Relaxed structures from a DFT study of an N dangling bond (backed by two Si) near the interface of Si3N4 on Si(001)

They can include metastable forms and reference structures, such as a clean host or a free molecule. Learned potentials proposed many of the starting structures, and made any amorphous part.

A reaction's end (H17N72Si163, net moment 1 μB), relaxed in HSE06:
252
Lattice="11.5491 0 0 0 11.5491 0 0.5542 0.4135 28.1478" pbc="T T T"
N 6.867 3.531 0.032
Si 6.559 8.942 0.028
N 11.409 5.005 0.107
N 6.548 10.629 0.118
H 0.093 5.977 0.257
N 4.041 3.941 0.466
N 4.154 0.217 0.572
Si 9.709 0.448 0.799
Si 9.921 4.548 0.978
Si 9.717 8.469 0.959
Si 2.488 3.459 1.143
Si 5.643 3.8 1.211
Si 2.547 11.517 1.235
Si 2.822 7.722 1.346
Si 5.642 11.406 1.408
Si 5.216 7.831 1.553
Si 9.963 2.361 2.215
Si 2.129 5.657 2.346
Si 9.773 6.386 2.369
Si 5.888 5.804 2.51
Si 9.635 10.2 2.482
Si 5.989 1.913 2.572
Si 2.171 9.639 2.583
Si 2.269 1.804 2.704
Si 5.718 9.676 2.931
Si 8.034 2.157 3.723
Si 0.186 6.052 3.699
Si 0.199 2.146 3.786
Si 7.878 6.048 3.771
Si 0.102 9.88 3.768
Si 3.969 5.769 3.888
Si 7.828 9.846 3.953
Si 4.147 1.929 4.056
Si 3.844 9.736 4.225
Si 0.181 4.107 5.109
Si 7.93 4.076 5.115
Si 0.17 7.923 5.141
Si 0.165 0.223 5.193
Si 7.895 0.268 5.226
Si 7.855 7.884 5.241
Si 4.048 3.926 5.302
Si 3.951 7.698 5.316
Si 4.007 0.123 5.498
Si 9.828 4.057 6.517
Si 9.81 0.178 6.601
Si 2.062 4.03 6.562
Si 6.022 4.03 6.56
Si 2.023 7.845 6.612
Si 5.932 7.837 6.598
Si 9.811 7.857 6.552
Si 2.012 0.202 6.689
Si 6.015 0.185 6.686
Si 9.812 2.149 7.917
Si 9.813 5.948 7.936
Si 5.979 2.147 7.981
Si 2.038 2.154 7.987
Si 2.054 5.931 7.959
Si 5.969 5.931 7.959
Si 2.068 9.766 7.974
Si 5.973 9.754 7.974
Si 9.806 9.766 7.951
Si 4.009 2.154 9.295
Si 7.91 2.15 9.318
Si 7.888 5.948 9.313
Si 11.711 5.933 9.338
Si 4.009 5.956 9.285
Si 7.885 9.737 9.34
Si 4.02 9.773 9.305
Si 11.686 2.151 9.35
Si 11.717 9.743 9.351
Si 4.018 0.184 10.594
Si 7.892 0.182 10.602
Si 11.716 0.174 10.624
Si 4 4.071 10.681
Si 7.882 4.067 10.716
Si 11.715 4.062 10.742
Si 4.016 7.846 10.699
Si 7.872 7.818 10.741
Si 11.726 7.818 10.748
Si 5.95 0.221 11.921
Si 2.104 0.202 11.955
Si 5.916 4.085 12.044
Si 9.799 11.671 11.965
Si 2.112 4.08 12.095
Si 9.798 4.074 12.092
Si 2.12 7.83 12.121
Si 5.918 7.828 12.103
Si 9.796 7.785 12.111
Si 2.146 2.101 13.349
Si 5.884 2.125 13.311
Si 9.809 2.059 13.263
Si 2.075 9.855 13.33
Si 5.98 9.871 13.28
Si 9.795 9.761 13.357
Si 2.14 5.93 13.6
Si 5.884 5.912 13.562
Si 9.802 5.92 13.596
Si 7.858 2.02 14.524
Si 11.729 2.024 14.591
Si 4.049 10.021 14.573
Si 7.865 9.743 14.685
Si 11.709 9.779 14.714
Si 4.025 2.189 14.785
Si 7.812 5.848 14.926
Si 11.763 5.926 14.987
Si 4.026 5.919 15.113
Si 7.855 11.729 15.929
Si 4.12 8.215 15.971
Si 11.647 11.728 16.017
Si 4.016 0.281 16.126
Si 7.87 3.736 16.074
Si 11.718 3.79 16.095
Si 7.777 7.873 16.154
Si 11.843 7.98 16.246
Si 3.995 3.799 16.566
H 9.629 9.809 17.131
Si 9.695 0.678 17.285
Si 9.799 3.149 17.283
Si 9.75 8.318 17.311
Si 2.36 8.684 17.393
Si 6.031 11.709 17.39
Si 1.993 11.79 17.399
Si 5.905 8.537 17.46
Si 6.172 3.209 17.638
Si 1.806 3.308 17.731
N 6.084 10.14 18.166
N 2.114 10.248 18.253
N 1.629 1.643 18.479
N 6.267 1.555 18.467
N 2.779 7.431 18.54
N 5.642 7.396 18.738
N 9.807 3.996 18.866
N 6.653 4.328 18.929
N 1.336 4.525 18.938
H 11.6 7.212 18.904
H 6.809 10.1 18.891
H 6.442 6.822 18.976
N 4.014 5.09 19.417
Si 4.181 6.821 19.395
Si 9.951 11.149 19.402
Si 1.375 7.345 19.544
N 11.153 9.882 19.452
Si 9.838 8.716 19.621
Si 8.229 4.074 19.667
Si 11.329 4.247 19.755
Si 1.268 10.15 19.793
Si 0.792 1.369 20.047
N 8.771 10.078 20.121
N 10.686 0.865 20.227
Si 6.429 1.702 20.224
Si 5.374 4.308 20.154
Si 2.469 4.889 20.259
H 10.065 1.642 20.423
N 1.687 8.738 20.55
N 7.829 2.634 20.614
N 5.118 2.726 20.725
N 0.504 2.927 20.654
N 1.768 6.338 20.815
N 1.611 11.539 20.802
H 4.018 10.256 20.877
N 9.307 7.769 20.988
N 8.392 5.065 21.067
H 6.125 8.62 21.114
N 4.195 7.118 21.183
N 10.953 5.072 21.261
N 5.995 0.577 21.508
Si 2.619 7.713 21.532
Si 8.365 9.22 21.598
N 5.779 4.984 21.695
Si 9.588 6.155 21.677
N 6.64 9.242 21.732
N 3.063 4.361 21.809
N 4.005 10.4 21.887
Si 11.246 3.493 22.039
Si 8.287 3.622 21.991
Si 4.891 1.796 22.172
Si 4.289 5.652 22.21
Si 2.664 11.471 22.228
Si 5.715 10.583 22.293
N 3.179 1.571 22.363
N 9.774 2.796 22.37
H 11.611 8.752 22.482
Si 2.495 3.094 22.835
H 11.025 11.583 22.806
N 11.321 7.963 23.045
N 2.43 8.07 23.115
N 0.814 3.035 23.213
N 8.985 9.547 23.225
N 9.29 6.425 23.413
N 7.993 3.817 23.704
N 5.444 2.029 23.824
Si 9.829 8.087 23.819
N 2.099 10.837 23.798
N 10.895 11.536 23.814
N 8.228 0.949 23.862
Si 9.105 2.424 23.892
N 4.221 5.924 23.909
Si 1.117 7.424 23.929
N 6.063 10.824 24.004
N 1.366 5.783 24.1
H 4.44 7.928 24.24
Si 9.234 11.084 24.18
Si 2.673 9.249 24.312
N 3.079 3.513 24.372
Si 6.596 0.88 24.45
H 0.606 5.274 24.539
Si 8.391 5.335 24.472
Si 2.831 5.187 24.747
N 4.307 8.829 24.688
Si 11.984 2.742 24.838
Si 0.804 11.541 24.77
N 7.04 6.295 24.893
Si 5.494 5.633 25.015
N 10.277 2.525 25.062
Si 4.464 2.785 25.073
N 1.409 8.438 25.316
Si 5.567 9.77 25.286
N 1.295 1.484 25.532
N 10.102 8.402 25.544
N 5.23 4.133 25.79
N 11.949 4.079 25.905
N 8.806 10.833 25.853
N 9.117 4.897 26.006
N 11.896 10.715 26.141
N 6.579 1.002 26.192
Si 10.304 3.731 26.244
Si 11.664 9.04 26.249
N 3.927 1.718 26.314
N 6.985 8.835 26.281
Si 8.823 9.222 26.348
Si 6.766 7.068 26.444
N 2.814 5.327 26.487
N 4.758 10.569 26.524
N 5.189 6.511 26.562
Si 2.31 1.71 26.94
Si 5.042 0.623 27.002
H 4.042 10.028 26.987
Si 8.002 11.93 27.034
Si 4.44 5.056 27.069
Si 1.42 4.561 27.162
H 10.237 3.247 27.625
Si 8.583 5.085 27.675
N 7.782 6.581 27.696
Si 11.996 11.073 27.82
N 9.032 1.315 27.907
N 2.069 3.173 27.939
N 11.599 9.251 28.016
N 2.033 11.88 27.997
H 7.759 2.978 28.125
H 8.38 7.313 28.068
H 2.995 8.321 28.065
N 8.842 8.995 28.056
